Relaxed structures from a DFT study of an adlayer of SiH on Si-terminated TiSi(210) (axes b < c < a)

They can include metastable forms and reference structures, such as a clean host or a free molecule. Learned potentials proposed many of the starting structures, and made any amorphous part.

A slab (HSi33Ti32), relaxed in rev-vdW-DF2 with the first 36 atoms held:
66
Lattice="10.9641 0 0 -4.5495 8.8918 0 0 0 25" pbc="T T F"
Si -0.157 1.901 6
Si 4.657 3.206 6
Si -2.432 6.347 6
Si 2.382 7.652 6
Ti 2.087 3.151 6.142
Ti 6.984 4.295 6.142
Ti -0.188 7.597 6.142
Ti 4.709 8.741 6.142
Ti 1.447 0.019 6.636
Ti 6.344 1.162 6.636
Ti -0.828 4.465 6.636
Ti 4.069 5.608 6.636
Si 3.774 1.107 6.778
Si 8.588 2.413 6.778
Si 1.499 5.553 6.778
Si 6.313 6.859 6.778
Si 8.401 0.67 8.426
Si 2.251 1.975 8.426
Si 6.126 5.116 8.426
Si -0.024 6.421 8.426
Ti -0.319 1.92 8.568
Ti 4.578 3.064 8.568
Ti -2.594 6.366 8.568
Ti 2.303 7.51 8.568
Ti 7.73 3.234 9.062
Ti 1.663 4.377 9.062
Ti 5.455 7.68 9.062
Ti -0.612 8.823 9.062
Si 6.182 1.181 9.204
Si -0.907 4.322 9.204
Si 3.907 5.627 9.204
Si -3.182 8.768 9.204
Si -0.155 0.744 10.852
Si 3.72 3.885 10.852
Si -2.43 5.19 10.852
Si 1.445 8.331 10.852
Ti 8.228 0.699 11.033
Ti 2.16 1.818 11.042
Ti 5.956 5.141 11.04
Ti -0.1 6.265 11.034
Ti 5.324 1.998 11.513
Ti -0.747 3.145 11.504
Ti 3.044 6.442 11.511
Ti -3.021 7.596 11.524
Si 7.623 3.138 11.626
Si 1.521 4.341 11.62
Si 5.345 7.574 11.621
Si -0.753 8.795 11.63
Ti -0.219 0.615 13.369
Ti 3.592 3.917 13.354
Ti -2.47 5.058 13.353
Ti 1.325 8.353 13.353
Si 1.316 2.727 13.507
Si 6.184 3.914 13.521
Si -0.934 7.156 13.496
Si 3.893 8.356 13.505
Ti 2.957 0.813 13.818
Ti 7.87 1.903 13.767
Ti 0.666 5.255 13.768
Ti 5.577 6.345 13.768
Si 5.26 1.829 14.188
Si -0.931 3.196 14.174
Si 2.96 6.275 14.19
Si -3.18 7.546 14.205
Si 1.021 0.605 15.626
H 2.528 1.094 15.707

A slab (HSi33Ti32), relaxed in rev-vdW-DF2 with the first 36 atoms held:
66
Lattice="10.9641 0 0 -4.5495 8.8918 0 0 0 25" pbc="T T F"
Si -0.157 1.901 6
Si 4.657 3.206 6
Si -2.432 6.347 6
Si 2.382 7.652 6
Ti 2.087 3.151 6.142
Ti 6.984 4.295 6.142
Ti -0.188 7.597 6.142
Ti 4.709 8.741 6.142
Ti 1.447 0.019 6.636
Ti 6.344 1.162 6.636
Ti -0.828 4.465 6.636
Ti 4.069 5.608 6.636
Si 3.774 1.107 6.778
Si 8.588 2.413 6.778
Si 1.499 5.553 6.778
Si 6.313 6.859 6.778
Si 8.401 0.67 8.426
Si 2.251 1.975 8.426
Si 6.126 5.116 8.426
Si -0.024 6.421 8.426
Ti -0.319 1.92 8.568
Ti 4.578 3.064 8.568
Ti -2.594 6.366 8.568
Ti 2.303 7.51 8.568
Ti 7.73 3.234 9.062
Ti 1.663 4.377 9.062
Ti 5.455 7.68 9.062
Ti -0.612 8.823 9.062
Si 6.182 1.181 9.204
Si -0.907 4.322 9.204
Si 3.907 5.627 9.204
Si -3.182 8.768 9.204
Si -0.155 0.744 10.852
Si 3.72 3.885 10.852
Si -2.43 5.19 10.852
Si 1.445 8.331 10.852
Ti 8.231 0.704 11.043
Ti 2.174 1.821 11.039
Ti 5.953 5.148 11.032
Ti -0.101 6.268 11.038
Ti 5.32 2.002 11.508
Ti -0.76 3.135 11.519
Ti 3.037 6.435 11.499
Ti -3.018 7.576 11.499
Si 7.611 3.143 11.63
Si 1.512 4.339 11.628
Si 5.339 7.588 11.623
Si -0.754 8.793 11.625
Ti -2.514 5.104 13.341
Ti -0.205 0.609 13.374
Ti 3.582 3.931 13.354
Ti 1.32 8.371 13.355
Si 1.318 2.729 13.515
Si 6.158 3.933 13.507
Si -0.954 7.169 13.515
Si 3.9 8.383 13.493
Ti 2.947 0.827 13.774
Ti 7.852 1.929 13.815
Ti 0.698 5.294 13.778
Ti 5.603 6.366 13.773
Si 5.225 1.848 14.184
Si -0.923 3.282 14.218
Si 2.982 6.309 14.187
Si -3.185 7.621 14.179
Si 9.691 1.294 15.612
H 8.129 1.463 15.716

A slab (HSi33Ti32), relaxed in rev-vdW-DF2 with the first 36 atoms held:
66
Lattice="10.9641 0 0 -4.5495 8.8918 0 0 0 25" pbc="T T F"
Si -0.157 1.901 6
Si 4.657 3.206 6
Si -2.432 6.347 6
Si 2.382 7.652 6
Ti 2.087 3.151 6.142
Ti 6.984 4.295 6.142
Ti -0.188 7.597 6.142
Ti 4.709 8.741 6.142
Ti 1.447 0.019 6.636
Ti 6.344 1.162 6.636
Ti -0.828 4.465 6.636
Ti 4.069 5.608 6.636
Si 3.774 1.107 6.778
Si 8.588 2.413 6.778
Si 1.499 5.553 6.778
Si 6.313 6.859 6.778
Si 8.401 0.67 8.426
Si 2.251 1.975 8.426
Si 6.126 5.116 8.426
Si -0.024 6.421 8.426
Ti -0.319 1.92 8.568
Ti 4.578 3.064 8.568
Ti -2.594 6.366 8.568
Ti 2.303 7.51 8.568
Ti 7.73 3.234 9.062
Ti 1.663 4.377 9.062
Ti 5.455 7.68 9.062
Ti -0.612 8.823 9.062
Si 6.182 1.181 9.204
Si -0.907 4.322 9.204
Si 3.907 5.627 9.204
Si -3.182 8.768 9.204
Si -0.155 0.744 10.852
Si 3.72 3.885 10.852
Si -2.43 5.19 10.852
Si 1.445 8.331 10.852
Ti 8.221 0.681 11.047
Ti 2.171 1.821 11.043
Ti 5.956 5.142 11.036
Ti -0.103 6.262 11.033
Ti 5.327 1.989 11.542
Ti -0.739 3.151 11.506
Ti 3.048 6.447 11.514
Ti -3.028 7.586 11.509
Si 7.626 3.133 11.625
Si 1.527 4.346 11.623
Si 5.343 7.584 11.627
Si -0.767 8.793 11.617
Ti 1.274 8.331 13.333
Ti -0.21 0.63 13.357
Ti 3.594 3.935 13.363
Ti -2.489 5.08 13.351
Si 1.322 2.727 13.518
Si 6.184 3.936 13.501
Si -0.988 7.155 13.507
Si 3.911 8.375 13.549
Ti 2.933 0.802 13.776
Ti 7.914 1.956 13.803
Ti 0.669 5.281 13.756
Ti 5.58 6.351 13.77
Si 5.204 1.848 14.222
Si -0.901 3.214 14.191
Si 2.965 6.287 14.194
Si -3.222 7.624 14.188
Si 6.886 0.639 15.514
H 1.826 8.763 16.698

A slab (HSi33Ti32), relaxed in rev-vdW-DF2 with the first 36 atoms held:
66
Lattice="10.9641 0 0 -4.5495 8.8918 0 0 0 25" pbc="T T F"
Si -0.157 1.901 6
Si 4.657 3.206 6
Si -2.432 6.347 6
Si 2.382 7.652 6
Ti 2.087 3.151 6.142
Ti 6.984 4.295 6.142
Ti -0.188 7.597 6.142
Ti 4.709 8.741 6.142
Ti 1.447 0.019 6.636
Ti 6.344 1.162 6.636
Ti -0.828 4.465 6.636
Ti 4.069 5.608 6.636
Si 3.774 1.107 6.778
Si 8.588 2.413 6.778
Si 1.499 5.553 6.778
Si 6.313 6.859 6.778
Si 8.401 0.67 8.426
Si 2.251 1.975 8.426
Si 6.126 5.116 8.426
Si -0.024 6.421 8.426
Ti -0.319 1.92 8.568
Ti 4.578 3.064 8.568
Ti -2.594 6.366 8.568
Ti 2.303 7.51 8.568
Ti 7.73 3.234 9.062
Ti 1.663 4.377 9.062
Ti 5.455 7.68 9.062
Ti -0.612 8.823 9.062
Si 6.182 1.181 9.204
Si -0.907 4.322 9.204
Si 3.907 5.627 9.204
Si -3.182 8.768 9.204
Si -0.155 0.744 10.852
Si 3.72 3.885 10.852
Si -2.43 5.19 10.852
Si 1.445 8.331 10.852
Ti 8.231 0.694 11.04
Ti 2.175 1.816 11.037
Ti 5.955 5.144 11.034
Ti -0.115 6.263 11.053
Ti 5.317 1.994 11.509
Ti -0.748 3.147 11.516
Ti 3.048 6.443 11.514
Ti -3.021 7.589 11.498
Si 7.62 3.129 11.622
Si 1.522 4.344 11.624
Si 5.348 7.583 11.622
Si -0.754 8.782 11.624
Ti -0.195 0.611 13.349
Ti 3.601 3.905 13.354
Ti -2.504 5.041 13.395
Ti 1.321 8.357 13.354
Si 1.346 2.705 13.502
Si 6.161 3.905 13.503
Si 3.914 8.358 13.519
Si -0.948 7.165 13.55
Ti 2.943 0.804 13.772
Ti 7.853 1.893 13.765
Ti 0.697 5.263 13.789
Ti 5.596 6.345 13.76
Si 5.236 1.828 14.19
Si -0.906 3.088 14.178
Si 2.994 6.274 14.192
Si -3.207 7.647 14.156
H -2.556 5.167 15.429
Si -1.007 5.094 15.611

A slab (HSi33Ti32), relaxed in rev-vdW-DF2 with the first 36 atoms held:
66
Lattice="10.9641 0 0 -4.5495 8.8918 0 0 0 25" pbc="T T F"
Si -0.157 1.901 6
Si 4.657 3.206 6
Si -2.432 6.347 6
Si 2.382 7.652 6
Ti 2.087 3.151 6.142
Ti 6.984 4.295 6.142
Ti -0.188 7.597 6.142
Ti 4.709 8.741 6.142
Ti 1.447 0.019 6.636
Ti 6.344 1.162 6.636
Ti -0.828 4.465 6.636
Ti 4.069 5.608 6.636
Si 3.774 1.107 6.778
Si 8.588 2.413 6.778
Si 1.499 5.553 6.778
Si 6.313 6.859 6.778
Si 8.401 0.67 8.426
Si 2.251 1.975 8.426
Si 6.126 5.116 8.426
Si -0.024 6.421 8.426
Ti -0.319 1.92 8.568
Ti 4.578 3.064 8.568
Ti -2.594 6.366 8.568
Ti 2.303 7.51 8.568
Ti 7.73 3.234 9.062
Ti 1.663 4.377 9.062
Ti 5.455 7.68 9.062
Ti -0.612 8.823 9.062
Si 6.182 1.181 9.204
Si -0.907 4.322 9.204
Si 3.907 5.627 9.204
Si -3.182 8.768 9.204
Si -0.155 0.744 10.852
Si 3.72 3.885 10.852
Si -2.43 5.19 10.852
Si 1.445 8.331 10.852
Ti 8.228 0.704 11.032
Ti 2.174 1.821 11.035
Ti -0.104 6.266 11.041
Ti 5.955 5.148 11.054
Ti 5.311 1.99 11.5
Ti -0.746 3.131 11.498
Ti 3.041 6.447 11.508
Ti -3.033 7.583 11.513
Si 7.61 3.148 11.626
Si 1.52 4.345 11.622
Si 5.335 7.59 11.624
Si -0.764 8.786 11.628
Ti -0.232 0.647 13.341
Ti 3.597 3.936 13.355
Ti -2.449 5.049 13.4
Ti 1.304 8.387 13.353
Si 1.331 2.72 13.51
Si 6.18 3.963 13.546
Si -0.955 7.176 13.519
Si 3.876 8.39 13.509
Ti 2.966 0.835 13.784
Ti 7.87 1.925 13.767
Ti 0.672 5.268 13.767
Ti 5.55 6.391 13.796
Si 5.249 1.872 14.187
Si -0.897 3.149 14.169
Si 2.936 6.307 14.185
Si -3.21 7.695 14.195
H -2.414 5.071 15.424
Si 7.1 5.638 15.564

A slab (H4Si36Ti32), relaxed in rev-vdW-DF2 with the first 36 atoms held:
72
Lattice="10.9641 0 0 -4.5495 8.8918 0 0 0 25" pbc="T T F"
Si -0.157 1.901 6
Si 4.657 3.206 6
Si -2.432 6.347 6
Si 2.382 7.652 6
Ti 2.087 3.151 6.142
Ti 6.984 4.295 6.142
Ti -0.188 7.597 6.142
Ti 4.709 8.741 6.142
Ti 1.447 0.019 6.636
Ti 6.344 1.162 6.636
Ti -0.828 4.465 6.636
Ti 4.069 5.608 6.636
Si 3.774 1.107 6.778
Si 8.588 2.413 6.778
Si 1.499 5.553 6.778
Si 6.313 6.859 6.778
Si 8.401 0.67 8.426
Si 2.251 1.975 8.426
Si 6.126 5.116 8.426
Si -0.024 6.421 8.426
Ti -0.319 1.92 8.568
Ti 4.578 3.064 8.568
Ti -2.594 6.366 8.568
Ti 2.303 7.51 8.568
Ti 7.73 3.234 9.062
Ti 1.663 4.377 9.062
Ti 5.455 7.68 9.062
Ti -0.612 8.823 9.062
Si 6.182 1.181 9.204
Si -0.907 4.322 9.204
Si 3.907 5.627 9.204
Si -3.182 8.768 9.204
Si -0.155 0.744 10.852
Si 3.72 3.885 10.852
Si -2.43 5.19 10.852
Si 1.445 8.331 10.852
Ti 8.229 0.715 10.997
Ti 2.171 1.815 11.047
Ti 5.953 5.127 11.009
Ti -0.095 6.258 11.04
Ti 5.31 1.999 11.51
Ti -0.767 3.137 11.528
Ti 3.04 6.428 11.506
Ti -3.02 7.581 11.509
Si 7.599 3.147 11.616
Si 1.511 4.323 11.636
Si 5.369 7.545 11.592
Si -0.754 8.787 11.628
Ti 3.577 3.867 13.345
Ti -2.499 5.094 13.345
Si 3.889 8.35 13.255
Ti -0.251 0.603 13.413
Ti 1.324 8.411 13.412
Si 1.298 2.7 13.538
Si 6.169 3.943 13.506
Si -0.897 7.159 13.545
Ti 7.847 1.873 13.745
Ti 2.955 0.809 13.78
Ti 0.642 5.221 13.787
Ti 5.538 6.395 13.84
Si -3.157 7.565 14.092
Si 5.203 1.88 14.184
Si -0.967 3.245 14.192
Si 2.936 6.211 14.165
Si 7.203 0.282 15.726
Si 9.443 1.341 15.679
Si 6.189 8.165 15.737
Si 4.02 7.203 16.053
H 6.569 0.654 17.041
H 9.743 1.908 17.038
H -4.007 8.182 17.026
H 3.851 6.434 17.334

A slab (H4Si36Ti32), relaxed in rev-vdW-DF2 with the first 36 atoms held:
72
Lattice="10.9641 0 0 -4.5495 8.8918 0 0 0 25" pbc="T T F"
Si -0.157 1.901 6
Si 4.657 3.206 6
Si -2.432 6.347 6
Si 2.382 7.652 6
Ti 2.087 3.151 6.142
Ti 6.984 4.295 6.142
Ti -0.188 7.597 6.142
Ti 4.709 8.741 6.142
Ti 1.447 0.019 6.636
Ti 6.344 1.162 6.636
Ti -0.828 4.465 6.636
Ti 4.069 5.608 6.636
Si 3.774 1.107 6.778
Si 8.588 2.413 6.778
Si 1.499 5.553 6.778
Si 6.313 6.859 6.778
Si 8.401 0.67 8.426
Si 2.251 1.975 8.426
Si 6.126 5.116 8.426
Si -0.024 6.421 8.426
Ti -0.319 1.92 8.568
Ti 4.578 3.064 8.568
Ti -2.594 6.366 8.568
Ti 2.303 7.51 8.568
Ti 7.73 3.234 9.062
Ti 1.663 4.377 9.062
Ti 5.455 7.68 9.062
Ti -0.612 8.823 9.062
Si 6.182 1.181 9.204
Si -0.907 4.322 9.204
Si 3.907 5.627 9.204
Si -3.182 8.768 9.204
Si -0.155 0.744 10.852
Si 3.72 3.885 10.852
Si -2.43 5.19 10.852
Si 1.445 8.331 10.852
Ti 8.231 0.704 10.999
Ti 5.955 5.132 11.022
Ti -0.088 6.262 11.022
Ti 2.172 1.821 11.051
Ti 5.315 1.994 11.524
Ti -0.762 3.136 11.516
Ti 3.037 6.426 11.508
Ti -3.016 7.585 11.51
Si 7.61 3.142 11.6
Si 5.368 7.559 11.594
Si -0.752 8.784 11.617
Si 1.506 4.337 11.662
Ti -2.479 5.086 13.349
Si 3.915 8.318 13.308
Ti -0.239 0.628 13.416
Ti 3.599 3.865 13.35
Ti 1.334 8.357 13.426
Si 6.205 3.916 13.494
Si -0.933 7.155 13.469
Si 1.312 2.712 13.572
Ti 7.89 1.875 13.706
Ti 2.967 0.813 13.765
Ti 5.661 6.356 13.786
Ti 0.732 5.292 13.887
Si -3.142 7.634 14.147
Si 5.235 1.87 14.205
Si -0.942 3.232 14.199
Si 3.136 6.21 14.201
Si 6.834 0.519 15.649
Si 9.296 1.081 15.723
Si 1.416 6.992 15.685
Si 5.937 7.925 15.754
H 6.323 0.927 17.002
H 9.575 1.845 16.988
H 6.83 8.044 16.97
H 1.989 6.956 17.081

A slab (H6Si38Ti32), relaxed in rev-vdW-DF2 with the first 36 atoms held:
76
Lattice="10.9641 0 0 -4.5495 8.8918 0 0 0 25" pbc="T T F"
Si -0.157 1.901 6
Si 4.657 3.206 6
Si -2.432 6.347 6
Si 2.382 7.652 6
Ti 2.087 3.151 6.142
Ti 6.984 4.295 6.142
Ti -0.188 7.597 6.142
Ti 4.709 8.741 6.142
Ti 1.447 0.019 6.636
Ti 6.344 1.162 6.636
Ti -0.828 4.465 6.636
Ti 4.069 5.608 6.636
Si 3.774 1.107 6.778
Si 8.588 2.413 6.778
Si 1.499 5.553 6.778
Si 6.313 6.859 6.778
Si 8.401 0.67 8.426
Si 2.251 1.975 8.426
Si 6.126 5.116 8.426
Si -0.024 6.421 8.426
Ti -0.319 1.92 8.568
Ti 4.578 3.064 8.568
Ti -2.594 6.366 8.568
Ti 2.303 7.51 8.568
Ti 7.73 3.234 9.062
Ti 1.663 4.377 9.062
Ti 5.455 7.68 9.062
Ti -0.612 8.823 9.062
Si 6.182 1.181 9.204
Si -0.907 4.322 9.204
Si 3.907 5.627 9.204
Si -3.182 8.768 9.204
Si -0.155 0.744 10.852
Si 3.72 3.885 10.852
Si -2.43 5.19 10.852
Si 1.445 8.331 10.852
Ti 8.226 0.699 11.007
Ti 5.951 5.118 11.006
Ti -0.053 6.251 10.973
Ti 2.152 1.832 11.053
Ti 5.325 2.026 11.507
Ti -0.752 3.13 11.546
Ti 3.048 6.427 11.517
Ti -3.029 7.588 11.536
Si 7.618 3.13 11.604
Si 5.372 7.537 11.599
Si -0.758 8.864 11.582
Si 1.511 4.34 11.707
Si -0.948 7.135 13.138
Ti -2.472 5.072 13.335
Si 3.879 8.325 13.275
Ti -0.219 0.563 13.428
Ti 3.606 3.845 13.356
Ti 1.27 8.39 13.443
Si 6.192 3.948 13.479
Si 1.332 2.681 13.572
Ti 7.858 1.865 13.747
Ti 5.541 6.384 13.846
Ti 3.021 0.719 13.868
Ti 0.571 5.291 13.929
Si 5.227 1.928 14.201
Si -0.943 3.189 14.198
Si 2.966 6.166 14.192
Si -3.117 7.517 14.184
Si -1.585 6.036 15.545
Si 0.12 7.647 15.555
Si 7.131 0.263 15.7
Si 9.428 1.341 15.69
Si 6.093 8.132 15.777
Si 3.944 7.191 16.109
H -2.106 5.65 16.909
H 6.551 0.765 16.994
H 0.438 7.825 17.027
H -4.052 8.097 17.036
H 9.699 1.893 17.063
H 3.829 6.402 17.383

A slab (H6Si38Ti32), relaxed in rev-vdW-DF2 with the first 36 atoms held:
76
Lattice="10.9641 0 0 -4.5495 8.8918 0 0 0 25" pbc="T T F"
Si -0.157 1.901 6
Si 4.657 3.206 6
Si -2.432 6.347 6
Si 2.382 7.652 6
Ti 2.087 3.151 6.142
Ti 6.984 4.295 6.142
Ti -0.188 7.597 6.142
Ti 4.709 8.741 6.142
Ti 1.447 0.019 6.636
Ti 6.344 1.162 6.636
Ti -0.828 4.465 6.636
Ti 4.069 5.608 6.636
Si 3.774 1.107 6.778
Si 8.588 2.413 6.778
Si 1.499 5.553 6.778
Si 6.313 6.859 6.778
Si 8.401 0.67 8.426
Si 2.251 1.975 8.426
Si 6.126 5.116 8.426
Si -0.024 6.421 8.426
Ti -0.319 1.92 8.568
Ti 4.578 3.064 8.568
Ti -2.594 6.366 8.568
Ti 2.303 7.51 8.568
Ti 7.73 3.234 9.062
Ti 1.663 4.377 9.062
Ti 5.455 7.68 9.062
Ti -0.612 8.823 9.062
Si 6.182 1.181 9.204
Si -0.907 4.322 9.204
Si 3.907 5.627 9.204
Si -3.182 8.768 9.204
Si -0.155 0.744 10.852
Si 3.72 3.885 10.852
Si -2.43 5.19 10.852
Si 1.445 8.331 10.852
Ti 8.226 0.697 11.009
Ti 2.153 1.831 11.044
Ti 5.951 5.121 11.009
Ti -0.06 6.256 10.979
Ti 5.324 2.024 11.509
Ti -0.759 3.128 11.534
Ti 3.04 6.425 11.532
Ti -3.029 7.585 11.548
Si 7.617 3.132 11.61
Si 5.369 7.537 11.607
Si -0.757 8.859 11.573
Si 1.509 4.33 11.679
Si -0.932 7.168 13.169
Si 3.873 8.323 13.285
Ti -0.228 0.568 13.433
Ti 3.589 3.853 13.351
Ti -2.458 5.08 13.357
Ti 1.281 8.402 13.43
Si 6.188 3.952 13.488
Si 1.323 2.68 13.559
Ti 2.991 0.755 13.817
Ti 7.836 1.856 13.755
Ti 0.572 5.247 13.865
Ti 5.535 6.391 13.863
Si 5.211 1.921 14.193
Si -0.953 3.176 14.182
Si 2.944 6.161 14.229
Si -3.107 7.534 14.204
Si -1.526 6.206 15.579
Si 0.546 7.29 15.608
Si 7.081 0.264 15.705
Si 9.412 1.349 15.688
Si 6.082 8.152 15.782
Si 3.948 7.213 16.137
H -2.079 5.657 16.873
H 6.513 0.757 17.009
H 1.157 7.066 16.976
H -4.064 8.125 17.041
H 9.67 1.908 17.061
H 3.883 6.42 17.411

A slab (H6Si38Ti32), relaxed in rev-vdW-DF2 with the first 36 atoms held:
76
Lattice="10.9641 0 0 -4.5495 8.8918 0 0 0 25" pbc="T T F"
Si -0.157 1.901 6
Si 4.657 3.206 6
Si -2.432 6.347 6
Si 2.382 7.652 6
Ti 2.087 3.151 6.142
Ti 6.984 4.295 6.142
Ti -0.188 7.597 6.142
Ti 4.709 8.741 6.142
Ti 1.447 0.019 6.636
Ti 6.344 1.162 6.636
Ti -0.828 4.465 6.636
Ti 4.069 5.608 6.636
Si 3.774 1.107 6.778
Si 8.588 2.413 6.778
Si 1.499 5.553 6.778
Si 6.313 6.859 6.778
Si 8.401 0.67 8.426
Si 2.251 1.975 8.426
Si 6.126 5.116 8.426
Si -0.024 6.421 8.426
Ti -0.319 1.92 8.568
Ti 4.578 3.064 8.568
Ti -2.594 6.366 8.568
Ti 2.303 7.51 8.568
Ti 7.73 3.234 9.062
Ti 1.663 4.377 9.062
Ti 5.455 7.68 9.062
Ti -0.612 8.823 9.062
Si 6.182 1.181 9.204
Si -0.907 4.322 9.204
Si 3.907 5.627 9.204
Si -3.182 8.768 9.204
Si -0.155 0.744 10.852
Si 3.72 3.885 10.852
Si -2.43 5.19 10.852
Si 1.445 8.331 10.852
Ti 8.236 0.678 10.997
Ti 2.166 1.818 11.034
Ti 5.958 5.152 10.955
Ti -0.101 6.266 11.043
Ti 5.302 1.99 11.512
Ti -0.746 3.128 11.539
Ti 3.052 6.439 11.532
Ti -3.028 7.596 11.507
Si 7.654 3.091 11.558
Si 1.507 4.35 11.629
Si -0.759 8.788 11.63
Si 5.385 7.53 11.66
Si 6.125 3.916 13.134
Ti 3.564 3.916 13.341
Ti -2.54 5.077 13.347
Si 3.884 8.371 13.286
Ti -0.244 0.638 13.407
Si 1.304 2.722 13.513
Ti 1.319 8.471 13.455
Si -0.905 7.169 13.55
Ti 2.91 0.805 13.754
Ti 7.823 1.95 13.796
Ti 0.647 5.234 13.803
Ti 5.545 6.272 14.005
Si -3.172 7.604 14.084
Si 5.155 1.931 14.216
Si -0.934 3.266 14.218
Si 2.912 6.255 14.243
Si 7.258 4.342 15.472
Si 4.934 4.025 15.567
Si 9.444 1.383 15.697
Si 7.191 0.281 15.753
Si 6.211 8.224 15.757
Si 4.037 7.243 16.117
H 4.321 3.871 16.937
H 7.846 4.433 16.866
H -3.985 8.236 17.046
H 6.61 0.721 17.075
H 9.709 1.915 17.078
H 3.899 6.529 17.434

A slab (H6Si38Ti32), relaxed in rev-vdW-DF2 with the first 36 atoms held:
76
Lattice="10.9641 0 0 -4.5495 8.8918 0 0 0 25" pbc="T T F"
Si -0.157 1.901 6
Si 4.657 3.206 6
Si -2.432 6.347 6
Si 2.382 7.652 6
Ti 2.087 3.151 6.142
Ti 6.984 4.295 6.142
Ti -0.188 7.597 6.142
Ti 4.709 8.741 6.142
Ti 1.447 0.019 6.636
Ti 6.344 1.162 6.636
Ti -0.828 4.465 6.636
Ti 4.069 5.608 6.636
Si 3.774 1.107 6.778
Si 8.588 2.413 6.778
Si 1.499 5.553 6.778
Si 6.313 6.859 6.778
Si 8.401 0.67 8.426
Si 2.251 1.975 8.426
Si 6.126 5.116 8.426
Si -0.024 6.421 8.426
Ti -0.319 1.92 8.568
Ti 4.578 3.064 8.568
Ti -2.594 6.366 8.568
Ti 2.303 7.51 8.568
Ti 7.73 3.234 9.062
Ti 1.663 4.377 9.062
Ti 5.455 7.68 9.062
Ti -0.612 8.823 9.062
Si 6.182 1.181 9.204
Si -0.907 4.322 9.204
Si 3.907 5.627 9.204
Si -3.182 8.768 9.204
Si -0.155 0.744 10.852
Si 3.72 3.885 10.852
Si -2.43 5.19 10.852
Si 1.445 8.331 10.852
Ti 5.962 5.131 11.035
Ti -0.085 6.266 10.98
Ti 8.231 0.691 11.052
Ti 2.146 1.836 11.054
Ti -3.008 7.585 11.38
Ti 5.327 2.009 11.505
Ti -0.731 3.147 11.524
Ti 3.054 6.437 11.51
Si 7.628 3.127 11.633
Si 5.349 7.567 11.633
Si -0.761 8.863 11.638
Si 1.521 4.361 11.663
Si -1 7.086 13.184
Ti -0.239 0.621 13.37
Ti 3.612 3.891 13.374
Ti -2.532 5.035 13.424
Ti 1.296 8.299 13.38
Si 6.161 3.879 13.495
Si 3.865 8.36 13.503
Si 1.369 2.711 13.555
Ti 7.874 1.901 13.8
Ti 5.628 6.347 13.816
Si -3.176 7.631 13.85
Ti 0.668 5.315 13.862
Ti 2.989 0.662 14.028
Si 5.282 1.827 14.231
Si -0.896 3.169 14.194
Si 3.023 6.248 14.201
Si 0.1 7.511 15.56
Si 5.564 8.184 15.598
Si 0.91 0.958 15.712
Si -1.165 5.316 15.686
Si 7.427 6.084 15.776
Si -2.172 8.029 16.334
H 4.52 8.54 16.63
H 0.687 2.018 16.757
H 0.841 7.695 16.863
H -1.107 4.746 17.078
H 7.01 5.405 17.057
H -1.95 8.149 17.821

A slab (H8Si40Ti32), relaxed in rev-vdW-DF2 with the first 36 atoms held:
80
Lattice="10.9641 0 0 -4.5495 8.8918 0 0 0 25" pbc="T T F"
Si -0.157 1.901 6
Si 4.657 3.206 6
Si -2.432 6.347 6
Si 2.382 7.652 6
Ti 2.087 3.151 6.142
Ti 6.984 4.295 6.142
Ti -0.188 7.597 6.142
Ti 4.709 8.741 6.142
Ti 1.447 0.019 6.636
Ti 6.344 1.162 6.636
Ti -0.828 4.465 6.636
Ti 4.069 5.608 6.636
Si 3.774 1.107 6.778
Si 8.588 2.413 6.778
Si 1.499 5.553 6.778
Si 6.313 6.859 6.778
Si 8.401 0.67 8.426
Si 2.251 1.975 8.426
Si 6.126 5.116 8.426
Si -0.024 6.421 8.426
Ti -0.319 1.92 8.568
Ti 4.578 3.064 8.568
Ti -2.594 6.366 8.568
Ti 2.303 7.51 8.568
Ti 7.73 3.234 9.062
Ti 1.663 4.377 9.062
Ti 5.455 7.68 9.062
Ti -0.612 8.823 9.062
Si 6.182 1.181 9.204
Si -0.907 4.322 9.204
Si 3.907 5.627 9.204
Si -3.182 8.768 9.204
Si -0.155 0.744 10.852
Si 3.72 3.885 10.852
Si -2.43 5.19 10.852
Si 1.445 8.331 10.852
Ti 8.232 0.689 11.006
Ti 2.151 1.835 11.031
Ti 5.956 5.131 11.027
Ti -0.078 6.264 10.981
Ti 5.326 2.01 11.498
Ti -0.762 3.13 11.539
Ti 3.037 6.429 11.527
Si 7.627 3.116 11.599
Si 5.367 7.538 11.631
Ti -3.034 7.607 11.551
Si -0.758 8.851 11.59
Si 1.502 4.338 11.662
Si -0.968 7.151 13.204
Si 3.853 8.346 13.292
Ti -0.268 0.588 13.428
Ti 3.565 3.855 13.356
Si 6.11 3.92 13.367
Ti -2.493 5.049 13.362
Ti 1.281 8.38 13.419
Si 1.309 2.685 13.54
Ti 2.963 0.763 13.842
Ti 7.816 1.894 13.783
Ti 0.592 5.259 13.861
Ti 5.563 6.38 13.916
Si 5.187 1.892 14.198
Si -0.934 3.175 14.186
Si 2.951 6.167 14.217
Si -3.139 7.621 14.202
Si 7.029 4.89 15.413
Si -1.354 5.637 15.65
Si 7.022 0.249 15.719
Si 9.362 1.371 15.702
Si 0.61 7.191 15.65
Si 5.992 8.15 15.794
Si -1.555 8.179 16.018
Si 3.889 7.19 16.143
H 6.874 4.029 16.641
H 6.456 0.747 17.026
H -1.326 5.024 17.029
H 1.165 6.931 17.033
H 9.622 1.894 17.088
H 6.709 8.151 17.107
H 3.856 6.401 17.419
H -2.09 8.318 17.418
